Relaxed structures from a DFT study of Cl substituting for Mo at the coincidence interface of tetragonal MoSi2(110) with bcc Ta(110)

They can include metastable forms and reference structures, such as a clean host or a free molecule. Learned potentials proposed many of the starting structures, and made any amorphous part.

A slab (ClMo35Si72Ta56), relaxed in r2SCAN with the first 32 atoms held:
164
Lattice="-4.5389 7.8367 0 -9.0132 -7.8367 0 0 0 33.63" pbc="T T F"
Ta -7.262 -4.16 13.429
Ta -6.917 -1.425 13.429
Ta -9.532 -0.241 13.429
Ta -9.186 2.494 13.429
Ta -10.166 -5.785 13.518
Ta -9.808 -2.969 13.505
Ta -4.371 -2.615 13.505
Ta -12.436 -1.866 13.518
Ta -1.448 -0.833 13.539
Ta -4.013 0.201 13.518
Ta -12.078 0.949 13.505
Ta -6.64 1.304 13.505
Ta -3.718 3.086 13.539
Ta -6.283 4.119 13.518
Si -9.293 -4.246 15.746
Si -4.886 -1.339 15.746
Si -11.563 -0.327 15.746
Si -7.155 2.58 15.746
Si -7.067 -5.445 15.807
Si -4.843 -4.058 15.807
Mo -7.089 -2.792 15.85
Si -9.337 -1.526 15.807
Si -7.112 -0.139 15.807
Si -2.609 -0.108 15.824
Mo -9.359 1.126 15.85
Si -2.557 2.36 15.824
Si -4.878 3.811 15.824
Si -4.827 6.279 15.824
Mo -9.31 -6.771 15.909
Mo -11.58 -2.852 15.909
Mo -4.868 1.186 15.909
Mo -7.138 5.105 15.909
Cl -4.034 0.293 4.669
Ta -8.712 -5.038 6.505
Ta -11.276 -3.898 6.507
Ta -5.813 -3.368 6.502
Ta -8.376 -2.229 6.496
Ta -2.89 -1.679 6.467
Ta -10.965 -1.117 6.509
Ta -5.582 -0.602 6.456
Ta -13.535 0 6.509
Ta -8.095 0.569 6.503
Ta -2.494 1.181 6.467
Ta -10.663 1.687 6.5
Ta -5.176 2.272 6.467
Ta -7.742 3.379 6.486
Ta -4.868 5.04 6.489
Ta -4.347 -2.507 8.745
Ta -4.036 0.29 8.724
Ta -6.614 1.41 8.743
Ta -10.137 -5.865 8.807
Ta -7.254 -4.193 8.774
Ta -9.833 -3.069 8.779
Ta -6.948 -1.399 8.793
Ta -1.457 -0.834 8.761
Ta -9.525 -0.272 8.778
Ta -12.103 0.846 8.782
Ta -9.2 2.529 8.76
Ta -3.722 3.086 8.761
Ta -6.305 4.209 8.753
Ta -3.41 5.88 8.774
Ta -8.708 -5.018 11.1
Ta -5.774 -3.345 11.091
Ta -8.401 -2.233 11.104
Ta -2.884 -1.682 11.122
Ta -10.983 -1.096 11.101
Ta -5.47 -0.567 11.087
Ta -0.027 0.015 11.127
Ta -8.044 0.576 11.09
Ta -2.589 1.127 11.109
Ta -10.665 1.683 11.103
Ta -5.149 2.23 11.122
Ta -7.736 3.353 11.091
Ta -2.296 3.937 11.127
Ta -4.862 5.042 11.11
Si -8.207 -6.077 18.089
Mo -10.46 -4.768 18.096
Mo -5.955 -4.752 18.063
Si -8.207 -3.463 18.065
Si -10.475 -2.159 18.086
Si -5.97 -2.121 18.064
Mo -12.729 -0.851 18.095
Mo -8.224 -0.833 18.062
Mo -3.719 -0.816 18.093
Si -10.478 0.455 18.062
Si -5.973 0.493 18.089
Si -1.452 0.475 18.099
Si -8.24 1.797 18.062
Si -3.714 1.777 18.101
Mo -5.988 3.102 18.09
Si -8.242 4.411 18.089
Si -3.721 4.393 18.099
Si -5.984 5.695 18.1
Si -7.072 -5.397 20.343
Si -9.35 -4.104 20.348
Si -4.84 -4.104 20.342
Mo -7.088 -2.791 20.343
Si -9.339 -1.48 20.34
Si -11.622 -0.185 20.345
Si -7.107 -0.188 20.34
Mo -9.359 1.126 20.341
Si -7.096 2.438 20.347
Si -4.846 6.358 20.349
Mo -9.336 -6.711 20.356
Mo -11.604 -2.792 20.354
Si -4.825 -1.479 20.352
Si -2.594 -0.188 20.355
Mo -4.847 1.132 20.35
Si -2.574 2.439 20.351
Si -4.861 3.731 20.351
Mo -7.112 5.04 20.35
Si -8.221 -6.062 22.616
Mo -10.467 -4.752 22.611
Mo -5.959 -4.749 22.608
Si -8.204 -3.439 22.612
Si -10.484 -2.144 22.608
Si -5.965 -2.141 22.629
Mo -12.742 -0.829 22.607
Mo -8.223 -0.836 22.604
Mo -3.708 -0.833 22.597
Si -10.479 0.479 22.604
Si -5.958 0.473 22.608
Si -1.451 0.475 22.635
Si -8.242 1.773 22.602
Si -3.719 1.769 22.611
Mo -5.978 3.085 22.618
Si -8.235 4.402 22.609
Si -3.712 4.398 22.608
Si -5.996 5.698 22.61
Mo -11.602 -2.789 24.842
Mo -9.364 1.124 24.84
Mo -9.351 -6.715 24.883
Si -7.07 -5.403 24.902
Si -9.357 -4.099 24.903
Si -4.84 -4.113 24.883
Mo -7.076 -2.786 24.881
Si -9.334 -1.47 24.887
Si -4.794 -1.463 24.935
Si -11.631 -0.195 24.888
Si -7.112 -0.183 24.88
Si -2.622 -0.203 24.936
Mo -4.837 1.115 24.851
Si -7.092 2.441 24.89
Si -2.574 2.448 24.885
Si -4.862 3.73 24.891
Mo -7.117 5.056 24.851
Si -4.841 6.355 24.882
Mo -5.946 -4.775 27.043
Mo -10.481 -4.727 27.045
Mo -12.734 -0.848 27.041
Mo -8.232 -0.816 27.039
Mo -5.977 3.085 27.021
Si -10.502 -2.149 27.102
Si -10.464 0.484 27.1
Si -5.958 0.519 27.091
Si -8.261 1.761 27.124
Si -3.758 1.79 27.092
Si -8.196 4.381 27.092
Si -3.692 4.41 27.126
Si -5.996 5.651 27.092
Si -8.258 -6.084 27.166
Si -8.168 -3.418 27.164
Si -6.003 -2.17 27.158
Si -1.411 0.505 27.16

A slab (ClMo35Si72Ta56), relaxed in r2SCAN with the first 32 atoms held:
164
Lattice="-4.5389 7.8367 0 -9.0132 -7.8367 0 0 0 33.63" pbc="T T F"
Ta -7.262 -4.16 13.429
Ta -6.917 -1.425 13.429
Ta -9.532 -0.241 13.429
Ta -9.186 2.494 13.429
Ta -10.166 -5.785 13.518
Ta -9.808 -2.969 13.505
Ta -4.371 -2.615 13.505
Ta -12.436 -1.866 13.518
Ta -1.448 -0.833 13.539
Ta -4.013 0.201 13.518
Ta -12.078 0.949 13.505
Ta -6.64 1.304 13.505
Ta -3.718 3.086 13.539
Ta -6.283 4.119 13.518
Si -9.293 -4.246 15.746
Si -4.886 -1.339 15.746
Si -11.563 -0.327 15.746
Si -7.155 2.58 15.746
Si -7.067 -5.445 15.807
Si -4.843 -4.058 15.807
Mo -7.089 -2.792 15.85
Si -9.337 -1.526 15.807
Si -7.112 -0.139 15.807
Si -2.609 -0.108 15.824
Mo -9.359 1.126 15.85
Si -2.557 2.36 15.824
Si -4.878 3.811 15.824
Si -4.827 6.279 15.824
Mo -9.31 -6.771 15.909
Mo -11.58 -2.852 15.909
Mo -4.868 1.186 15.909
Mo -7.138 5.105 15.909
Ta -8.697 -5.038 6.498
Ta -5.798 -3.349 6.491
Ta -8.382 -2.234 6.491
Ta -2.897 -1.663 6.495
Ta -10.967 -1.12 6.498
Ta -5.483 -0.545 6.498
Ta -0.001 -0.001 6.495
Ta -8.067 0.569 6.491
Ta -2.584 1.127 6.505
Ta -10.652 1.685 6.491
Ta -5.166 2.255 6.495
Ta -7.752 3.374 6.498
Ta -2.27 3.917 6.495
Ta -4.853 5.045 6.505
Ta -10.147 -5.873 8.775
Ta -7.248 -4.19 8.76
Ta -9.834 -3.074 8.764
Ta -4.346 -2.509 8.764
Ta -12.416 -1.955 8.774
Ta -6.933 -1.393 8.76
Ta -1.449 -0.832 8.776
Ta -9.517 -0.272 8.76
Ta -4.033 0.291 8.774
Ta -12.103 0.844 8.764
Ta -6.616 1.41 8.764
Ta -9.202 2.526 8.76
Ta -3.718 3.086 8.776
Ta -6.303 4.209 8.774
Ta -8.708 -5.014 11.094
Ta -5.782 -3.348 11.097
Ta -8.399 -2.235 11.097
Ta -2.879 -1.686 11.132
Ta -10.978 -1.096 11.094
Ta -5.472 -0.569 11.094
Ta -0.019 0.022 11.132
Ta -8.051 0.57 11.097
Ta -2.584 1.127 11.113
Ta -10.668 1.683 11.097
Ta -5.148 2.233 11.132
Ta -7.741 3.349 11.093
Ta -2.288 3.94 11.132
Ta -4.853 5.045 11.113
Si -8.207 -6.078 18.088
Mo -10.46 -4.769 18.097
Mo -5.955 -4.752 18.065
Si -8.207 -3.463 18.064
Si -10.476 -2.16 18.084
Si -5.97 -2.121 18.063
Mo -12.73 -0.851 18.097
Mo -8.224 -0.833 18.063
Mo -3.718 -0.816 18.096
Si -10.478 0.456 18.061
Si -5.972 0.494 18.087
Si -1.452 0.475 18.099
Si -8.24 1.797 18.061
Si -3.715 1.777 18.099
Mo -5.988 3.103 18.093
Si -8.242 4.412 18.088
Si -3.721 4.393 18.097
Si -5.985 5.695 18.1
Si -7.071 -5.397 20.34
Si -9.35 -4.104 20.343
Si -4.84 -4.104 20.34
Mo -7.088 -2.79 20.345
Si -9.34 -1.48 20.332
Si -11.622 -0.185 20.343
Si -7.106 -0.187 20.338
Mo -9.358 1.125 20.342
Si -7.095 2.439 20.347
Si -2.575 2.438 20.349
Si -4.846 6.358 20.348
Mo -9.337 -6.711 20.358
Mo -11.604 -2.794 20.356
Si -4.824 -1.477 20.353
Si -2.595 -0.188 20.357
Mo -4.848 1.132 20.352
Si -4.862 3.731 20.352
Mo -7.112 5.04 20.357
Si -8.22 -6.063 22.613
Mo -10.471 -4.753 22.612
Mo -5.958 -4.75 22.606
Si -8.203 -3.441 22.608
Si -10.484 -2.144 22.603
Si -5.959 -2.144 22.628
Mo -12.74 -0.83 22.606
Mo -8.221 -0.835 22.603
Mo -3.713 -0.824 22.608
Si -10.479 0.48 22.602
Si -5.95 0.479 22.604
Si -1.451 0.471 22.635
Si -8.243 1.777 22.602
Si -3.727 1.766 22.609
Mo -5.973 3.078 22.63
Si -8.235 4.403 22.61
Si -3.715 4.4 22.61
Si -5.997 5.699 22.61
Mo -11.602 -2.788 24.843
Si -7.141 -0.212 24.814
Mo -9.363 1.124 24.84
Si -2.546 2.461 24.844
Mo -7.116 5.055 24.841
Mo -9.346 -6.717 24.878
Si -7.071 -5.408 24.895
Si -9.35 -4.096 24.901
Si -4.845 -4.116 24.874
Mo -7.079 -2.793 24.878
Si -9.342 -1.473 24.888
Si -11.627 -0.194 24.884
Mo -4.825 1.109 24.922
Si -7.106 2.457 24.906
Si -4.87 3.746 24.906
Si -4.836 6.357 24.873
Si -4.79 -1.472 24.96
Si -2.611 -0.206 24.96
Si -6.178 0.523 26.935
Mo -5.965 -4.781 27.032
Mo -10.47 -4.723 27.037
Mo -12.721 -0.842 27.032
Mo -8.232 -0.823 27.035
Si -3.646 1.892 27.046
Si -10.506 -2.153 27.116
Si -10.461 0.475 27.108
Mo -6.003 3.126 27.051
Si -8.228 4.415 27.067
Si -3.691 4.446 27.13
Si -5.998 5.7 27.069
Si -8.252 -6.077 27.16
Si -8.162 -3.415 27.177
Si -5.999 -2.188 27.165
Si -1.385 0.509 27.174
Si -8.315 1.789 27.17
Cl -4.781 1.613 29.01

A slab (ClMo35Si72Ta56), relaxed in r2SCAN with the first 32 atoms held:
164
Lattice="-4.5389 7.8367 0 -9.0132 -7.8367 0 0 0 33.63" pbc="T T F"
Ta -7.262 -4.16 13.429
Ta -6.917 -1.425 13.429
Ta -9.532 -0.241 13.429
Ta -9.186 2.494 13.429
Ta -10.166 -5.785 13.518
Ta -9.808 -2.969 13.505
Ta -4.371 -2.615 13.505
Ta -12.436 -1.866 13.518
Ta -1.448 -0.833 13.539
Ta -4.013 0.201 13.518
Ta -12.078 0.949 13.505
Ta -6.64 1.304 13.505
Ta -3.718 3.086 13.539
Ta -6.283 4.119 13.518
Si -9.293 -4.246 15.746
Si -4.886 -1.339 15.746
Si -11.563 -0.327 15.746
Si -7.155 2.58 15.746
Si -7.067 -5.445 15.807
Si -4.843 -4.058 15.807
Mo -7.089 -2.792 15.85
Si -9.337 -1.526 15.807
Si -7.112 -0.139 15.807
Si -2.609 -0.108 15.824
Mo -9.359 1.126 15.85
Si -2.557 2.36 15.824
Si -4.878 3.811 15.824
Si -4.827 6.279 15.824
Mo -9.31 -6.771 15.909
Mo -11.58 -2.852 15.909
Mo -4.868 1.186 15.909
Mo -7.138 5.105 15.909
Ta -8.697 -5.038 6.498
Ta -5.798 -3.349 6.491
Ta -8.382 -2.234 6.491
Ta -2.897 -1.663 6.495
Ta -10.967 -1.12 6.498
Ta -5.483 -0.545 6.498
Ta -0.001 -0.001 6.495
Ta -8.067 0.569 6.491
Ta -2.584 1.127 6.505
Ta -10.652 1.685 6.491
Ta -5.166 2.255 6.495
Ta -7.752 3.374 6.498
Ta -2.27 3.917 6.495
Ta -4.853 5.045 6.505
Ta -10.147 -5.873 8.774
Ta -7.248 -4.19 8.76
Ta -9.834 -3.074 8.764
Ta -4.346 -2.509 8.764
Ta -12.416 -1.955 8.774
Ta -6.932 -1.393 8.76
Ta -1.449 -0.832 8.776
Ta -9.517 -0.272 8.76
Ta -4.033 0.291 8.774
Ta -12.103 0.844 8.764
Ta -6.616 1.41 8.764
Ta -9.202 2.526 8.76
Ta -3.718 3.086 8.776
Ta -6.303 4.209 8.774
Ta -8.708 -5.014 11.094
Ta -5.781 -3.348 11.097
Ta -8.398 -2.235 11.097
Ta -2.879 -1.686 11.132
Ta -10.978 -1.096 11.094
Ta -5.472 -0.569 11.094
Ta -0.019 0.022 11.132
Ta -8.051 0.57 11.097
Ta -2.584 1.127 11.113
Ta -10.668 1.683 11.097
Ta -5.148 2.233 11.132
Ta -7.741 3.349 11.094
Ta -2.288 3.94 11.132
Ta -4.853 5.045 11.113
Si -8.207 -6.078 18.088
Mo -10.46 -4.769 18.097
Mo -5.955 -4.751 18.065
Si -8.206 -3.462 18.064
Si -10.475 -2.159 18.085
Si -5.97 -2.121 18.063
Mo -12.729 -0.851 18.097
Mo -8.224 -0.833 18.064
Mo -3.718 -0.816 18.096
Si -10.478 0.456 18.061
Si -5.972 0.494 18.087
Si -1.452 0.475 18.099
Si -8.24 1.798 18.061
Si -3.715 1.777 18.099
Mo -5.988 3.103 18.093
Si -8.242 4.412 18.088
Si -3.721 4.393 18.097
Si -5.985 5.695 18.1
Si -7.071 -5.397 20.34
Si -9.349 -4.104 20.342
Si -4.84 -4.104 20.34
Mo -7.087 -2.79 20.346
Si -9.34 -1.48 20.334
Si -11.622 -0.185 20.343
Si -7.106 -0.187 20.338
Mo -9.358 1.125 20.343
Si -7.096 2.439 20.347
Si -2.575 2.438 20.349
Si -4.845 6.358 20.348
Mo -9.337 -6.711 20.358
Mo -11.604 -2.794 20.356
Si -4.824 -1.477 20.353
Si -2.595 -0.188 20.357
Mo -4.848 1.133 20.351
Si -4.861 3.731 20.351
Mo -7.112 5.04 20.357
Si -8.22 -6.063 22.614
Mo -10.47 -4.752 22.611
Mo -5.958 -4.75 22.606
Si -8.203 -3.44 22.61
Si -10.484 -2.144 22.607
Si -5.96 -2.143 22.629
Mo -12.74 -0.83 22.607
Mo -8.22 -0.835 22.605
Mo -3.713 -0.823 22.606
Si -10.479 0.48 22.602
Si -5.951 0.478 22.604
Si -1.45 0.471 22.634
Si -8.243 1.777 22.603
Si -3.727 1.766 22.606
Mo -5.973 3.078 22.628
Si -8.235 4.404 22.609
Si -3.714 4.4 22.61
Si -5.997 5.699 22.608
Mo -11.602 -2.789 24.847
Si -7.138 -0.204 24.827
Mo -9.361 1.125 24.841
Si -2.541 2.461 24.832
Mo -7.118 5.058 24.836
Mo -9.346 -6.718 24.878
Si -7.071 -5.407 24.896
Si -9.351 -4.097 24.905
Si -4.845 -4.116 24.874
Mo -7.078 -2.792 24.88
Si -9.339 -1.473 24.892
Si -11.626 -0.194 24.885
Mo -4.831 1.107 24.92
Si -7.105 2.46 24.903
Si -4.871 3.751 24.904
Si -4.836 6.359 24.873
Si -4.792 -1.472 24.959
Si -2.612 -0.207 24.956
Mo -5.965 -4.782 27.033
Mo -10.476 -4.731 27.043
Mo -12.719 -0.842 27.032
Mo -8.228 -0.823 27.037
Si -6.129 0.501 26.986
Si -3.656 1.927 26.99
Mo -6.004 3.131 27.043
Si -10.504 -2.158 27.121
Si -10.458 0.476 27.108
Si -8.234 4.421 27.067
Si -6.006 5.7 27.066
Si -8.253 -6.083 27.163
Si -8.166 -3.414 27.172
Si -6.001 -2.187 27.168
Si -1.383 0.502 27.175
Si -8.301 1.786 27.15
Si -3.695 4.453 27.154
Cl -5.005 1.442 28.961
